Relaxed crystal structures

Mn5Ge3 (I4/mcm), relaxed in r2SCAN:
{"group": "I4/mcm", "cell": {"a": 9.586, "c": 5.141}, "sites": [["Mn", "4b", 0, 0.5, 0.25], ["Mn", "16k", 0.0752, 0.2257, 0], ["Ge", "4a", 0, 0, 0.25], ["Ge", "8h", 0.1629, 0.6629, 0]]}

Mn5Ge3B (P63/mcm), relaxed in r2SCAN:
{"group": "P6_3/mcm", "cell": {"a": 7.204, "c": 4.971}, "sites": [["Mn", "4d", "1/3", "2/3", 0], ["Mn", "6g", 0.2382, 0, 0.25], ["Ge", "6g", 0.5978, 0, 0.25], ["B", "2b", 0, 0, 0]]}

Mn5Si3B (P-62m), relaxed in r2SCAN:
{"group": "P-62m", "cell": {"a": 7.026, "c": 4.805}, "sites": [["Mn", "4h", "1/3", "2/3", 0.2498], ["Mn", "3f", 0.2572, 0, 0], ["Mn", "3g", 0.7646, 0, 0.5], ["Si", "3f", 0.6001, 0, 0], ["Si", "3g", 0.4088, 0, 0.5], ["B", "2e", 0, 0, 0.2149]]}

Mn5Si3B (Cmc21), relaxed in r2SCAN:
{"group": "Cmc2_1", "cell": {"a": 11.694, "b": 6.077, "c": 6.085}, "sites": [["Mn", "4a", 0, 0.7524, 0], ["Mn", "8b", 0.1271, 0.3802, 0.8319], ["Mn", "8b", 0.1304, 0.0531, 0.1804], ["Si", "4a", 0, 0.3706, 0.1336], ["Si", "8b", 0.2085, 0.7169, -0.0188], ["B", "4a", 0, 0.1153, 0.884]]}
